Relaxed surfaces of Fe2Cu2Ga (R-3m)

Miller indices refer to the conventional cell with roughly a = 4.1 Å, c = 12.7 Å. A slab's termination, or an adsorbate's site, needn't be the most stable one. Unless it was free, the lattice is the bulk crystal's, which may come from another functional.

A (11-20) slab (10 Cu, 10 Fe and 5 Ga atoms, net moment 26 μB), relaxed in RPBE:
25
Lattice="4.9169 0 0 1.398 6.2868 0 0 0 22.4592" pbc="T T F"
Ga 0 0 6.893
Cu 4.493 2.513 7.07
Cu 1.822 3.774 7.07
Fe 2.209 1.236 7.159
Fe 4.106 5.05 7.159
Ga 3.157 3.143 9.138
Cu 3.588 0.589 9.15
Fe 0.933 1.911 9.16
Fe 5.382 4.376 9.16
Cu 2.727 5.698 9.15
Ga 0 0 11.23
Fe 2.237 1.243 11.23
Cu 4.51 2.539 11.23
Cu 1.805 3.748 11.23
Fe 4.078 5.044 11.23
Cu 3.588 0.589 13.309
Fe 0.933 1.911 13.299
Ga 3.157 3.143 13.321
Fe 5.382 4.376 13.299
Cu 2.727 5.698 13.309
Fe 2.209 1.236 15.3
Fe 4.106 5.05 15.3
Cu 4.493 2.513 15.389
Cu 1.822 3.774 15.389
Ga 0 0 15.566

A (11-20) slab with O added as an adsorbate (20 Cu, 20 Fe, 10 Ga and 1 O atoms, net moment 52.5 μB), relaxed in RPBE with the first 30 atoms held:
51
Lattice="-3.5189 6.2868 0 -6.3149 -6.2868 0 0 0 22.4592" pbc="T T F"
Ga -4.917 0 5.643
Ga 0 0 5.643
Cu -6.739 -3.774 5.82
Cu -4.493 -2.513 5.82
Cu -5.341 2.513 5.82
Cu -3.095 3.774 5.82
Fe -7.126 -1.236 5.909
Fe -2.209 -1.236 5.909
Fe -7.625 1.236 5.909
Fe -2.708 1.236 5.909
Fe -5.382 -4.376 7.91
Ga -3.157 -3.143 7.888
Fe -5.849 -1.911 7.91
Cu -8.505 -0.589 7.9
Cu -3.588 -0.589 7.9
Cu -6.246 0.589 7.9
Cu -1.329 0.589 7.9
Fe -3.984 1.911 7.91
Ga -1.759 3.143 7.888
Fe -4.451 4.376 7.91
Cu -6.722 -3.748 9.98
Cu -4.51 -2.539 9.98
Fe -7.154 -1.243 9.98
Fe -2.237 -1.243 9.98
Ga -4.917 0 9.98
Ga 0 0 9.98
Fe -7.597 1.243 9.98
Fe -2.68 1.243 9.98
Cu -5.324 2.539 9.98
Cu -3.112 3.748 9.98
Fe -5.385 -4.388 12.048
Fe -5.861 -1.908 12.039
Cu -8.528 -0.602 12.046
Cu -6.261 0.59 12.028
Ga -1.757 3.125 12.03
Ga -3.161 -3.145 12.087
Cu -3.576 -0.601 12.067
Cu -1.321 0.587 12.086
Fe -3.964 1.893 12.055
Fe -4.458 4.367 12.076
Fe -7.176 -1.264 14.04
Fe -7.611 1.241 14.039
Cu -6.74 -3.789 14.083
Cu -4.551 -2.528 14.137
Fe -2.276 -1.348 14.116
Cu -5.309 2.46 14.125
Cu -3.045 3.658 14.105
Fe -2.741 1.146 14.156
Ga -5.015 -0.019 14.262
Ga -9.648 -0.101 14.436
O -1.598 -0.01 15.257

A (11-20) slab (20 Cu, 20 Fe and 10 Ga atoms, net moment 52.2 μB), relaxed in RPBE with the first 30 atoms held:
50
Lattice="-3.5189 6.2868 0 -6.3149 -6.2868 0 0 0 22.4592" pbc="T T F"
Ga -4.917 0 5.643
Ga 0 0 5.643
Cu -6.739 -3.774 5.82
Cu -4.493 -2.513 5.82
Cu -5.341 2.513 5.82
Cu -3.095 3.774 5.82
Fe -7.126 -1.236 5.909
Fe -2.209 -1.236 5.909
Fe -7.625 1.236 5.909
Fe -2.708 1.236 5.909
Fe -5.382 -4.376 7.91
Ga -3.157 -3.143 7.888
Fe -5.849 -1.911 7.91
Cu -8.505 -0.589 7.9
Cu -3.588 -0.589 7.9
Cu -6.246 0.589 7.9
Cu -1.329 0.589 7.9
Fe -3.984 1.911 7.91
Ga -1.759 3.143 7.888
Fe -4.451 4.376 7.91
Cu -6.722 -3.748 9.98
Cu -4.51 -2.539 9.98
Fe -7.154 -1.243 9.98
Fe -2.237 -1.243 9.98
Ga -4.917 0 9.98
Ga 0 0 9.98
Fe -7.597 1.243 9.98
Fe -2.68 1.243 9.98
Cu -5.324 2.539 9.98
Cu -3.112 3.748 9.98
Fe -5.384 -4.381 12.046
Fe -5.853 -1.917 12.047
Fe -3.989 1.904 12.046
Fe -4.455 4.369 12.047
Cu -8.512 -0.595 12.056
Cu -3.587 -0.595 12.057
Cu -6.25 0.583 12.057
Cu -1.327 0.585 12.062
Ga -6.679 3.137 12.072
Ga -1.763 3.138 12.071
Fe -7.138 -1.258 14.048
Fe -2.213 -1.255 14.048
Fe -7.638 1.214 14.048
Fe -2.719 1.216 14.048
Cu -6.748 -3.801 14.136
Cu -4.504 -2.53 14.137
Cu -5.35 2.487 14.138
Cu -3.111 3.754 14.138
Ga -4.93 -0.02 14.308
Ga -3.523 6.264 14.321
